Relaxed structures from a DFT study of these cases:
- methoxo(methyl)bis(methylcyclopentadienyl)hafnium adsorbed on a full inhibitor layer of bis(dimethylamino)dimethylsilane (bound by SiMe2(NMe2)2 + H* → SiC4H12N* + C2H7N; 1.7 per nm²) on amorphous HfO2 with 6.7 OH per nm²
- the reaction O-H* + Hf(MeCp)2Me(OMe) → O-Hf(MeCp)2Me* + MeOH (Hf(MeCp)2Me(OMe) = methoxo(methyl)bis(methylcyclopentadienyl)hafnium) at a full inhibitor layer of bis(dimethylamino)dimethylsilane (bound by SiMe2(NMe2)2 + H* → SiC4H12N* + C2H7N; 1.7 per nm²) on amorphous HfO2 with 6.7 OH per nm²
- the reaction O-H* + Hf(MeCp)2Me(OMe) → O-Hf(MeCp)2(OMe)* + CH4 (Hf(MeCp)2Me(OMe) = methoxo(methyl)bis(methylcyclopentadienyl)hafnium) at a full inhibitor layer of bis(dimethylamino)dimethylsilane (bound by SiMe2(NMe2)2 + H* → SiC4H12N* + C2H7N; 1.7 per nm²) on amorphous HfO2 with 6.7 OH per nm²
- the reaction O-[C4H12NSi]* + Hf(MeCp)2Me(OMe) → O-Hf(MeCp)2(OMe)* + [C4H12NSi]Me (Hf(MeCp)2Me(OMe) = methoxo(methyl)bis(methylcyclopentadienyl)hafnium) at a full inhibitor layer of bis(dimethylamino)dimethylsilane (bound by SiMe2(NMe2)2 + H* → SiC4H12N* + C2H7N; 1.7 per nm²) on amorphous HfO2 with 6.7 OH per nm²
- methoxo(methyl)bis(methylcyclopentadienyl)hafnium adsorbed on a full inhibitor layer of bis(dimethylamino)dimethylsilane (bound by SiMe2(NMe2)2 + H* → SiC4H12N* + C2H7N; 1.7 per nm²), less one molecule per cell, on amorphous HfO2 with 6.7 OH per nm²
- the reaction O-H* + Hf(MeCp)2Me(OMe) → O-Hf(MeCp)2Me* + MeOH (Hf(MeCp)2Me(OMe) = methoxo(methyl)bis(methylcyclopentadienyl)hafnium) at a full inhibitor layer of bis(dimethylamino)dimethylsilane (bound by SiMe2(NMe2)2 + H* → SiC4H12N* + C2H7N; 1.7 per nm²), less one molecule per cell, on amorphous HfO2 with 6.7 OH per nm²
- the reaction O-H* + Hf(MeCp)2Me(OMe) → O-Hf(MeCp)2(OMe)* + CH4 (Hf(MeCp)2Me(OMe) = methoxo(methyl)bis(methylcyclopentadienyl)hafnium) at a full inhibitor layer of bis(dimethylamino)dimethylsilane (bound by SiMe2(NMe2)2 + H* → SiC4H12N* + C2H7N; 1.7 per nm²), less one molecule per cell, on amorphous HfO2 with 6.7 OH per nm²
- the reaction O-[C4H12NSi]* + Hf(MeCp)2Me(OMe) → O-Hf(MeCp)2(OMe)* + [C4H12NSi]Me (Hf(MeCp)2Me(OMe) = methoxo(methyl)bis(methylcyclopentadienyl)hafnium) at a full inhibitor layer of bis(dimethylamino)dimethylsilane (bound by SiMe2(NMe2)2 + H* → SiC4H12N* + C2H7N; 1.7 per nm²), less one molecule per cell, on amorphous HfO2 with 6.7 OH per nm²

They can include metastable forms and reference structures, such as a clean host or a free molecule. Learned potentials proposed many of the starting structures, and made any amorphous part.

A slab (C21H52Hf29N2O63Si2), relaxed in r2SCAN+rVV10 with the first 49 atoms held:
169
Lattice="11.0452 0 0 -0.3012 10.8186 0 0 0 32.5" pbc="T T F"
H 3.936 6.808 6
O 4.147 7.473 6.655
H 0.503 1.544 7.021
H 2.618 3.776 7.005
O 1.034 0.885 7.479
O 1.971 3.436 7.627
H 6.892 8.544 7.691
O 1.544 9.102 7.869
O 9.528 8.735 8.066
Hf 3.057 7.979 8.209
H 4.377 10.627 8.22
O 2.018 6.307 8.3
O 4.565 9.685 8.312
O 6.901 8.257 8.61
Hf -0.088 9.996 8.559
O 10.165 4.413 8.75
Hf 2.333 1.742 8.914
O 4.261 1.958 8.916
Hf 1.026 4.792 8.981
H 6.879 6.044 8.958
O 9.872 0.572 9.287
O 6.962 5.309 9.578
O 7.571 2.533 9.751
Hf 8.725 8.243 9.782
O 1.72 0.124 9.932
Hf 5.617 9.168 10.042
O 1.548 3.061 10.13
Hf 8.717 4.309 10.109
O 3.958 7.954 10.117
Hf 5.618 2.347 10.356
O 9.403 6.454 10.389
O 10.53 9.066 10.431
O 5.564 0.263 10.567
Hf 8.797 1.012 10.78
O 7.66 9.826 10.836
O 0.983 5.385 10.872
O 5.046 4.194 10.951
O 6.887 7.56 10.973
O 9.74 2.813 11.216
Hf 6.206 5.764 11.69
O 1.466 8.172 11.661
Hf 0.733 10.249 11.7
Hf -0.152 6.857 11.828
Hf 0.517 3.438 11.92
O 7.726 4.499 11.956
O 4.279 2.079 12.061
O 6.846 1.814 12.203
Hf 3.387 7.977 12.179
O 5.192 9.052 12.168
O 9.974 0.194 12.256
O 1.002 1.514 12.382
O 4.149 6.128 12.381
Hf 5.176 0.314 12.643
O 10.297 5.04 12.606
O 2.769 10.19 12.558
Hf 4.013 3.928 12.765
O 9.375 8.118 12.771
Hf 7.355 8.684 12.757
O 2.06 4.103 13.228
O 5.79 4.348 13.539
O 6.731 6.88 13.469
O 6.675 10.454 13.515
Hf 7.461 3.165 13.599
O 0.426 9.915 13.742
O 0.348 6.936 13.904
Hf 10.731 1.06 14.001
O 8.81 1.726 14.299
O 10.954 3.14 14.266
O 2.986 8.14 14.258
O 4.388 0.201 14.507
Hf 10.303 5.158 14.58
O 3.881 2.997 14.719
Hf 10.077 8.604 14.723
O 8.319 4.705 14.808
Hf 2.245 10.151 14.757
H 5.666 4.87 14.949
O 7.907 8.732 14.85
O 6.464 1.921 14.95
O 1.536 1.191 15.104
Hf 7.823 0.161 15.187
Hf 1.887 3.223 15.175
Hf 7.437 6.626 15.378
O 9.555 10.527 15.393
Hf 1.86 6.997 15.463
O 9.491 6.826 15.625
O 0.974 5.092 15.669
O 5.743 5.339 15.846
O 0.937 8.677 15.914
Hf 4.797 1.58 15.973
O 6.397 0.157 16.704
O 3.22 6.406 16.75
O 3.4 0.051 16.759
O 2.779 3.473 16.953
O 6.912 7.425 17.105
H 8.445 3.672 17.236
Hf 4.265 4.777 17.189
O 5.341 2.88 17.447
H 5.754 10.331 17.361
H 6.109 7.285 17.611
H 7.874 5.273 17.752
H 6.167 3.064 18.006
C 8.271 4.318 18.104
H 0.066 5.964 18.221
H 4.104 7.928 18.443
H 1.788 8.36 18.399
H 0.644 9.696 18.429
Si 2.953 10.576 18.383
H 9.229 4.525 18.596
H 0.992 4.548 18.724
C 1.616 9.359 18.794
H 8.214 1.789 18.929
H 1.671 6.161 18.919
N 4.498 9.944 18.936
H 1.901 1.711 19.005
N 7.323 3.693 19.028
O 4.998 5.205 18.984
C 0.749 5.579 18.986
H 3.595 2.136 19.141
C 4.574 8.515 19.234
C 2.879 1.332 19.311
H 5.623 8.219 19.311
H 5.544 0.956 19.635
H 7.537 6.889 19.555
C 7.948 2.544 19.68
Si 6.276 4.79 19.946
H 1.579 9.285 19.885
H 6.315 10.394 19.887
C 5.268 10.718 19.899
H 8.864 2.832 20.211
H 4.09 8.249 20.186
H 3.532 5.606 20.34
C 0.137 5.688 20.34
H 2.846 1.116 20.384
H 7.269 2.083 20.391
C 7.222 6.307 20.424
H 0.006 7.876 20.65
H 4.898 10.608 20.931
H -0.089 3.564 20.968
H 8.12 6.024 20.978
C -0.178 6.88 21.02
O 2.997 5.749 21.126
H 6.62 6.954 21.068
H 5.153 2.939 21.158
C 10.823 4.612 21.195
C 5.672 3.861 21.429
H 4.957 4.499 21.95
H 6.483 3.614 22.118
H 1.819 8.53 22.237
C 10.275 6.553 22.267
C 10.22 5.152 22.365
Hf 1.612 5.729 22.457
H 1.015 1.925 22.608
H 3.412 3.152 22.847
H 9.924 7.258 23.005
C 1.917 7.869 23.105
H 9.81 4.59 23.188
H 10.673 2.58 23.488
C 2.847 3.793 23.507
H 2.932 7.995 23.497
C 0.696 2.367 23.553
C 1.502 3.58 23.886
H 1.225 8.237 23.87
H 4.287 5.423 24.005
C 3.311 4.977 24.126
H 0.828 1.606 24.326
C 1.134 4.651 24.741
C 2.246 5.509 24.888
H 0.167 4.785 25.204
H 2.273 6.419 25.466

A slab (C8H36Hf28N2O63Si2), relaxed in r2SCAN+rVV10 with the first 49 atoms held:
139
Lattice="11.0452 0 0 -0.3012 10.8186 0 0 0 30" pbc="T T F"
H 3.936 6.808 6
O 4.147 7.473 6.655
H 0.503 1.544 7.021
H 2.618 3.776 7.005
O 1.034 0.885 7.479
O 1.971 3.436 7.627
H 6.892 8.544 7.691
O 1.544 9.102 7.87
O 9.528 8.735 8.066
Hf 3.057 7.979 8.209
H 4.377 10.627 8.22
O 2.018 6.307 8.3
O 4.565 9.685 8.312
O 6.901 8.257 8.61
Hf -0.088 9.996 8.559
O 10.165 4.413 8.75
Hf 2.333 1.742 8.914
O 4.261 1.958 8.916
Hf 1.026 4.792 8.981
H 6.879 6.044 8.958
O 9.872 0.572 9.287
O 6.962 5.309 9.578
O 7.571 2.533 9.751
Hf 8.725 8.243 9.782
O 1.72 0.124 9.932
Hf 5.617 9.168 10.042
O 1.548 3.061 10.13
Hf 8.717 4.309 10.109
O 3.958 7.954 10.117
Hf 5.618 2.347 10.356
O 9.403 6.454 10.389
O 10.53 9.066 10.431
O 5.564 0.263 10.567
Hf 8.797 1.012 10.78
O 7.66 9.826 10.836
O 0.983 5.385 10.872
O 5.046 4.194 10.951
O 6.887 7.56 10.973
O 9.74 2.813 11.216
Hf 6.206 5.764 11.69
O 1.466 8.172 11.661
Hf 0.733 10.249 11.7
Hf -0.152 6.857 11.828
Hf 0.517 3.438 11.92
O 7.726 4.499 11.956
O 4.279 2.079 12.061
O 6.846 1.814 12.203
Hf 3.387 7.977 12.179
O 5.192 9.052 12.168
O 9.979 0.181 12.246
O 1.009 1.511 12.369
O 4.152 6.123 12.377
Hf 5.175 0.307 12.636
O 10.299 5.044 12.607
O 2.778 10.187 12.551
Hf 4.034 3.928 12.782
O 9.39 8.107 12.768
Hf 7.365 8.691 12.752
O 2.075 4.101 13.23
O 6.733 6.892 13.47
O 6.676 10.463 13.497
Hf 7.456 3.17 13.611
O 5.787 4.336 13.564
O 0.432 9.911 13.736
O 0.366 6.92 13.919
Hf 10.733 1.052 13.984
O -0.082 3.139 14.221
O 8.82 1.727 14.267
O 2.973 8.143 14.255
O 4.396 0.211 14.501
Hf 10.291 5.169 14.583
Hf 10.092 8.6 14.726
Hf 2.255 10.133 14.744
O 3.851 2.985 14.809
O 8.335 4.692 14.802
O 7.934 8.77 14.82
O 6.491 1.918 15.018
O 1.521 1.2 15.081
Hf 1.849 3.218 15.126
H 5.705 4.855 15.105
Hf 7.851 0.159 15.159
Hf 7.404 6.651 15.385
O 9.582 10.535 15.393
Hf 1.876 6.973 15.477
O 9.477 6.831 15.624
O 0.945 5.049 15.709
O 0.942 8.674 15.918
Hf 4.802 1.545 15.999
O 5.886 5.324 15.959
O 3.305 6.227 16.561
O 3.37 0.039 16.717
O 6.422 0.038 16.68
O 2.704 3.302 17.038
O 6.791 7.687 16.969
H 5.961 9.957 17.01
H 8.26 3.912 17.07
H 8.461 2.197 17.416
O 5.276 2.871 17.5
Hf 4.366 4.821 17.481
H 0.032 10.564 17.545
H 6.374 7.161 17.67
C 8.483 3.199 17.865
H 2.223 3.403 17.87
H 6.143 2.954 18.044
H 0.86 1.334 18.093
H 9.504 3.371 18.236
Si 2.431 10.575 18.231
C 0.941 0.261 18.29
H 8.937 6.101 18.36
O 5.873 5.509 18.636
H 0.559 8.386 18.564
N 2.592 8.906 18.63
H 1.681 7.016 18.703
H 4.693 9.015 18.727
H 4.026 7.391 18.833
N 7.478 3.276 18.924
C 1.489 8.05 19.022
O 3.26 4.724 19.148
C 3.864 8.429 19.134
H 0.515 0.072 19.28
H 7.584 1.219 19.327
H 3.574 1.848 19.324
H 4.801 0.588 19.363
C 3.726 0.774 19.446
C 8.588 5.992 19.391
Si 7.081 4.907 19.533
H 8.362 6.999 19.752
C 7.634 2.17 19.869
H 3.499 5.099 19.996
H 9.42 5.602 19.984
H 1.348 8.023 20.115
H 3.929 8.473 20.234
H 8.596 2.205 20.399
H 3.427 0.504 20.463
H 6.831 2.18 20.605
C 6.53 4.74 21.303
H 5.642 4.108 21.386
H 6.265 5.731 21.68
H 7.302 4.331 21.959

A slab (C22H56Hf29N2O64Si2), relaxed in r2SCAN+rVV10 with the first 49 atoms held:
175
Lattice="11.0452 0 0 -0.3012 10.8186 0 0 0 32.5" pbc="T T F"
H 3.936 6.808 6
O 4.147 7.473 6.655
H 0.503 1.544 7.021
H 2.618 3.776 7.005
O 1.034 0.885 7.479
O 1.971 3.436 7.627
H 6.892 8.544 7.691
O 1.544 9.102 7.869
O 9.528 8.735 8.066
Hf 3.057 7.979 8.209
H 4.377 10.627 8.22
O 2.018 6.307 8.3
O 4.565 9.685 8.312
O 6.901 8.257 8.61
Hf -0.088 9.996 8.559
O 10.165 4.413 8.75
Hf 2.333 1.742 8.914
O 4.261 1.958 8.916
Hf 1.026 4.792 8.981
H 6.879 6.044 8.958
O 9.872 0.572 9.287
O 6.962 5.309 9.578
O 7.571 2.533 9.751
Hf 8.725 8.243 9.782
O 1.72 0.124 9.932
Hf 5.617 9.168 10.042
O 1.548 3.061 10.13
Hf 8.717 4.309 10.109
O 3.958 7.954 10.117
Hf 5.618 2.347 10.356
O 9.403 6.454 10.389
O 10.53 9.066 10.431
O 5.564 0.263 10.567
Hf 8.797 1.012 10.78
O 7.66 9.826 10.836
O 0.983 5.385 10.872
O 5.046 4.194 10.951
O 6.887 7.56 10.973
O 9.74 2.813 11.216
Hf 6.206 5.764 11.69
O 1.466 8.172 11.661
Hf 0.733 10.249 11.7
Hf -0.152 6.857 11.828
Hf 0.517 3.438 11.92
O 7.726 4.499 11.956
O 4.279 2.079 12.061
O 6.846 1.814 12.203
Hf 3.387 7.977 12.179
O 5.192 9.052 12.168
O 9.979 0.181 12.246
O 1.009 1.511 12.368
O 4.156 6.126 12.381
Hf 5.187 0.314 12.632
O 10.293 5.042 12.605
O 2.778 10.175 12.552
Hf 4.033 3.927 12.785
O 9.389 8.11 12.752
Hf 7.366 8.7 12.751
O 2.072 4.105 13.235
O 6.734 6.892 13.47
O 6.676 10.473 13.496
Hf 7.452 3.177 13.616
O 5.784 4.338 13.572
O 0.435 9.914 13.732
O 0.376 6.914 13.919
Hf 10.732 1.053 13.986
O -0.083 3.14 14.225
O 8.816 1.727 14.265
O 2.992 8.128 14.274
O 4.393 0.236 14.483
Hf 10.286 5.174 14.579
Hf 10.089 8.599 14.706
Hf 2.266 10.128 14.717
O 3.839 2.977 14.801
O 8.329 4.675 14.826
O 7.933 8.786 14.806
O 6.491 1.935 15.035
O 1.52 1.201 15.08
Hf 1.848 3.218 15.132
Hf 7.852 0.16 15.163
H 5.661 4.824 15.202
Hf 7.363 6.639 15.376
O 9.584 10.536 15.393
Hf 1.893 6.965 15.509
O 9.445 6.843 15.566
O 0.936 5.053 15.719
O 0.924 8.649 15.907
Hf 4.8 1.56 15.995
O 5.844 5.343 16.017
O 3.366 0.002 16.667
O 6.407 0.036 16.671
O 3.235 6.211 16.723
O 6.671 7.774 16.877
H 8.607 3.269 16.995
H 5.953 9.943 16.975
O 2.692 3.291 17.064
O 5.243 2.91 17.499
H 9.176 5.406 17.473
H 0.006 10.254 17.508
H 6.261 7.26 17.588
H 0.695 1.12 17.743
H 8.404 1.662 17.715
Hf 4.341 4.84 17.67
C 8.585 2.722 17.939
H 6.183 3.005 17.929
H 2.174 3.274 17.878
C 0.866 0.119 18.145
Si 2.378 10.517 18.142
H 8.538 6.886 18.183
H 8.499 9.411 18.203
H 4.634 8.749 18.271
H 9.567 2.788 18.427
C 8.809 5.851 18.396
H 0.562 8.209 18.394
N 2.554 8.84 18.519
H 0.708 4.834 18.745
O 5.956 5.515 18.693
N 7.496 3.213 18.786
H 1.705 6.995 18.994
H 3.917 7.327 19.017
C 1.441 8.058 19.022
C 3.868 8.417 18.976
H 9.65 5.864 19.088
H 0.441 0.075 19.152
Si 7.392 4.954 19.192
H 4.715 0.427 19.33
H 3.588 1.77 19.258
C 8.463 9.549 19.283
C 3.654 0.688 19.379
H 1.128 2.249 19.423
O 3.414 4.703 19.413
H 7.011 1.286 19.465
H 8.675 10.587 19.531
H 7.469 9.276 19.636
C 0.582 4.397 19.726
H 9.208 8.906 19.75
C 7.206 2.28 19.879
H 4.14 8.796 19.973
C 0.814 3.047 20.077
H 1.149 8.3 20.06
H 3.316 0.454 20.391
H 6.309 2.598 20.416
H 8.039 2.2 20.592
C 0.239 5.092 20.9
C 7.595 5.126 21.031
H 0.014 6.145 20.972
H 2.801 7.538 21.13
Hf 2.657 4.436 21.204
H 8.538 4.673 21.349
H 7.628 6.185 21.307
H 5.174 6.33 21.34
C 0.569 2.888 21.462
H 6.787 4.662 21.588
H 1.226 0.867 21.7
O 3.551 2.799 21.756
C 3.065 6.8 21.865
C 0.233 4.156 21.974
C 4.331 6.168 21.994
C 0.598 1.598 22.209
H 10.636 1.175 22.277
H 3.328 0.905 22.535
H 4.983 1.514 22.466
C 3.941 1.807 22.645
C 2.226 6.307 22.882
H -0.005 4.373 23.005
H 5.71 3.679 23.056
C 4.277 5.297 23.106
H 1.204 6.6 23.059
H 0.971 1.721 23.227
C 2.96 5.356 23.625
H 3.857 2.138 23.688
C 5.389 4.498 23.701
H 6.26 5.129 23.886
H 2.601 4.788 24.471
H 5.079 4.064 24.652

A slab (C21H52Hf29N2O64Si2), relaxed in r2SCAN+rVV10 with the first 49 atoms held:
170
Lattice="11.0452 0 0 -0.3012 10.8186 0 0 0 32.5" pbc="T T F"
H 3.936 6.808 6
O 4.147 7.473 6.655
H 0.503 1.544 7.021
H 2.618 3.776 7.005
O 1.034 0.885 7.479
O 1.971 3.436 7.627
H 6.892 8.544 7.691
O 1.544 9.102 7.869
O 9.528 8.735 8.066
Hf 3.057 7.979 8.209
H 4.377 10.627 8.22
O 2.018 6.307 8.3
O 4.565 9.685 8.312
O 6.901 8.257 8.61
Hf -0.088 9.996 8.559
O 10.165 4.413 8.75
Hf 2.333 1.742 8.914
O 4.261 1.958 8.916
Hf 1.026 4.792 8.981
H 6.879 6.044 8.958
O 9.872 0.572 9.287
O 6.962 5.309 9.578
O 7.571 2.533 9.751
Hf 8.725 8.243 9.782
O 1.72 0.124 9.932
Hf 5.617 9.168 10.042
O 1.548 3.061 10.13
Hf 8.717 4.309 10.109
O 3.958 7.954 10.117
Hf 5.618 2.347 10.356
O 9.403 6.454 10.389
O 10.53 9.066 10.431
O 5.564 0.263 10.567
Hf 8.797 1.012 10.78
O 7.66 9.826 10.836
O 0.983 5.385 10.872
O 5.046 4.194 10.951
O 6.887 7.56 10.973
O 9.74 2.813 11.216
Hf 6.206 5.764 11.69
O 1.466 8.172 11.661
Hf 0.733 10.249 11.7
Hf -0.152 6.857 11.828
Hf 0.517 3.438 11.92
O 7.726 4.499 11.956
O 4.279 2.079 12.061
O 6.846 1.814 12.203
Hf 3.387 7.977 12.179
O 5.192 9.052 12.168
O 9.98 0.18 12.246
O 1.01 1.512 12.369
O 4.153 6.125 12.379
Hf 5.186 0.313 12.632
O 10.292 5.042 12.604
O 2.779 10.175 12.553
Hf 4.032 3.928 12.784
O 9.39 8.109 12.755
Hf 7.365 8.698 12.751
O 2.07 4.106 13.236
O 6.731 6.893 13.47
O 6.676 10.472 13.496
Hf 7.45 3.177 13.617
O 5.783 4.339 13.571
O 0.435 9.914 13.732
O 0.381 6.911 13.917
Hf 10.731 1.054 13.985
O -0.082 3.14 14.224
O 8.814 1.728 14.265
O 2.995 8.128 14.276
O 4.394 0.234 14.487
Hf 10.289 5.171 14.577
Hf 10.091 8.6 14.707
Hf 2.266 10.126 14.719
O 3.838 2.978 14.795
O 8.33 4.68 14.825
O 7.931 8.783 14.806
O 6.487 1.935 15.034
O 1.518 1.202 15.083
Hf 1.849 3.217 15.132
Hf 7.851 0.16 15.162
H 5.657 4.84 15.192
Hf 7.371 6.644 15.378
O 9.583 10.536 15.39
Hf 1.894 6.963 15.506
O 9.454 6.841 15.566
O 0.936 5.048 15.722
O 0.927 8.649 15.904
Hf 4.793 1.564 15.995
O 5.844 5.352 16.011
O 3.361 0.004 16.669
O 6.409 0.042 16.675
O 3.237 6.201 16.714
H 8.636 3.391 16.932
O 6.73 7.753 16.916
H 5.958 9.955 16.994
O 2.711 3.276 17.063
H 9.035 5.647 17.427
O 5.257 2.912 17.499
H 0.01 10.267 17.491
H 8.511 1.747 17.58
H 6.333 7.227 17.627
Hf 4.353 4.841 17.669
H 0.689 1.126 17.792
C 8.648 2.803 17.851
H 6.208 3.003 17.899
H 2.203 3.231 17.881
Si 2.376 10.51 18.145
C 0.862 0.111 18.157
H 4.626 8.699 18.188
H 9.632 2.885 18.332
H 0.566 8.196 18.379
C 8.822 5.873 18.47
H 8.644 6.949 18.532
N 2.556 8.832 18.511
N 7.551 3.209 18.731
O 5.976 5.5 18.689
H 0.739 4.717 18.781
C 3.88 8.401 18.931
H 9.728 5.636 19.026
H 1.713 6.974 18.954
H 3.914 7.313 19.002
C 1.447 8.036 19.003
H 0.432 0.03 19.16
Si 7.404 4.931 19.201
H 4.722 0.414 19.323
H 7.168 1.235 19.336
H 3.599 1.759 19.264
C 3.661 0.677 19.381
O 3.426 4.724 19.415
H 1.221 2.169 19.551
C 7.324 2.219 19.789
C 0.625 4.311 19.777
H 4.195 8.804 19.906
H 1.155 8.257 20.045
C 0.891 2.981 20.177
H 3.331 0.44 20.396
H 6.422 2.473 20.351
H 8.171 2.149 20.486
C 0.271 5.044 20.926
C 7.564 5.02 21.05
H 0.019 6.093 20.956
H 2.838 7.554 21.083
Hf 2.708 4.457 21.223
H 5.214 6.363 21.35
H 8.498 4.552 21.374
H 7.583 6.062 21.381
C 0.661 2.873 21.571
H 6.739 4.526 21.556
O 3.668 2.854 21.767
C 3.096 6.836 21.839
H 1.301 0.851 21.857
C 0.297 4.152 22.035
C 4.363 6.213 21.998
C 0.721 1.616 22.373
H 5.115 1.567 22.441
H 3.466 0.943 22.509
H 10.76 1.218 22.53
C 4.072 1.848 22.633
C 2.248 6.367 22.859
H 1.223 6.661 23.017
H 0.06 4.403 23.058
C 4.301 5.375 23.134
H 5.722 3.745 23.172
H 1.166 1.777 23.356
C 2.979 5.44 23.636
H 3.993 2.158 23.683
C 5.413 4.605 23.766
H 6.291 5.239 23.898
H 2.613 4.897 24.496
H 5.112 4.237 24.748

A slab (C18H45Hf29NO64Si), relaxed in r2SCAN+rVV10 with the first 49 atoms held:
158
Lattice="11.0452 0 0 -0.3012 10.8186 0 0 0 30" pbc="T T F"
H 3.936 6.808 6
O 4.147 7.473 6.655
H 0.503 1.544 7.021
H 2.618 3.776 7.005
O 1.034 0.885 7.479
O 1.971 3.436 7.627
H 6.892 8.544 7.691
O 1.544 9.102 7.87
O 9.528 8.735 8.066
Hf 3.057 7.979 8.209
H 4.377 10.627 8.22
O 2.018 6.307 8.3
O 4.565 9.685 8.312
O 6.901 8.257 8.61
Hf -0.088 9.996 8.559
O 10.165 4.413 8.75
Hf 2.333 1.742 8.914
O 4.261 1.958 8.916
Hf 1.026 4.792 8.981
H 6.879 6.044 8.958
O 9.872 0.572 9.287
O 6.962 5.309 9.578
O 7.571 2.533 9.751
Hf 8.725 8.243 9.782
O 1.72 0.124 9.932
Hf 5.617 9.168 10.042
O 1.548 3.061 10.13
Hf 8.717 4.309 10.109
O 3.958 7.954 10.117
Hf 5.618 2.347 10.356
O 9.403 6.454 10.389
O 10.53 9.066 10.431
O 5.564 0.263 10.567
Hf 8.797 1.012 10.78
O 7.66 9.826 10.836
O 0.983 5.385 10.872
O 5.046 4.194 10.951
O 6.887 7.56 10.973
O 9.74 2.813 11.216
Hf 6.206 5.764 11.69
O 1.466 8.172 11.661
Hf 0.733 10.249 11.7
Hf -0.152 6.857 11.828
Hf 0.517 3.438 11.92
O 7.726 4.499 11.956
O 4.279 2.079 12.061
O 6.846 1.814 12.203
Hf 3.387 7.977 12.179
O 5.192 9.052 12.168
O 9.958 0.162 12.262
O 0.983 1.478 12.343
O 4.173 6.113 12.331
O 2.797 10.179 12.542
Hf 5.146 0.299 12.635
O 10.294 5.038 12.594
Hf 7.377 8.694 12.747
Hf 4.029 3.999 12.786
O 9.406 8.092 12.796
O 2.083 3.882 13.152
O 6.742 6.885 13.47
O 6.69 10.456 13.496
Hf 7.479 3.125 13.608
O 5.785 4.262 13.612
O 0.457 9.906 13.731
O 0.4 6.865 13.907
Hf 10.783 1.06 13.983
O -0.075 3.152 14.219
O 3.027 8.118 14.24
O 8.859 1.727 14.268
O 4.428 0.146 14.526
Hf 10.233 5.147 14.578
Hf 10.163 8.595 14.739
O 8.288 4.705 14.816
Hf 2.256 10.091 14.775
H 5.799 4.916 14.896
O 7.937 8.755 14.852
O 3.218 5.197 14.983
Hf 7.903 0.139 15.146
O 1.551 1.223 15.087
O 6.559 1.863 15.084
Hf 1.862 3.313 15.142
O 3.89 2.85 15.21
Hf 1.947 6.788 15.34
Hf 7.452 6.697 15.384
O 9.626 10.512 15.381
O 9.49 6.84 15.626
O 0.759 5.041 15.811
O 5.877 5.358 15.824
O 0.996 8.607 15.855
Hf 4.914 1.341 16.091
O 3.109 10.693 16.711
O 6.233 10.726 16.721
Hf 4.207 4.663 16.765
H 6.133 9.816 17.05
O 2.983 6.459 17.127
O 6.792 7.571 17.069
O 2.363 3.597 17.227
H 0.011 1.109 17.469
O 5.045 2.833 17.531
H 2.561 10.708 17.518
H 1.687 4.202 17.56
H 6.177 7.065 17.619
H 9.071 9.878 17.834
H 0.939 8.05 17.942
H 3.123 6.918 17.959
H 7.593 4.42 18.103
C 10.491 0.911 18.372
H 5.577 2.979 18.389
H 8.063 2.754 18.475
O 4.946 5.443 18.502
C 9.318 10.63 18.567
C 7.736 3.702 18.915
H 9.539 7.757 18.965
C 0.707 7.98 18.998
H 3.335 1.84 19.071
H 3.384 8.799 19.057
O 2.248 0.102 19.316
H 1.302 2.819 19.357
H 10.86 3.76 19.377
H 4.276 0.413 19.544
C 10.45 7.855 19.539
C 10.567 1.646 19.58
N 6.474 3.514 19.638
H 8.536 4.065 19.573
C 3.318 0.934 19.684
C 0.315 2.889 19.815
Si 5.548 4.991 19.933
H 7.412 6.617 19.858
H 3.611 7.256 19.898
C 8.843 10.682 19.9
C 3.115 8.23 19.951
Hf 0.259 10.185 20.016
C 1.633 8.086 20.072
H 6.937 1.556 20.227
H 8.17 9.973 20.36
C 9.737 0.985 20.523
C 6.66 6.334 20.599
H 3.24 1.222 20.74
C 6.589 2.493 20.672
H 3.587 3.729 20.757
H 6.084 7.232 20.84
H 3.534 8.757 20.811
H 0.438 3.088 20.88
C 10.553 7.928 20.942
H 5.62 2.317 21.138
C 4.186 4.563 21.131
H 3.511 5.415 21.251
C 0.882 8.068 21.269
H 9.592 1.294 21.547
H 7.309 2.769 21.456
H 7.18 6.016 21.507
H 9.735 7.889 21.646
C 1.048 0.087 22.092
H 1.083 1.182 22.123
H 4.558 4.297 22.123
H 1.286 8.155 22.266
H 1.74 10.54 22.377
H 0.054 10.584 22.877
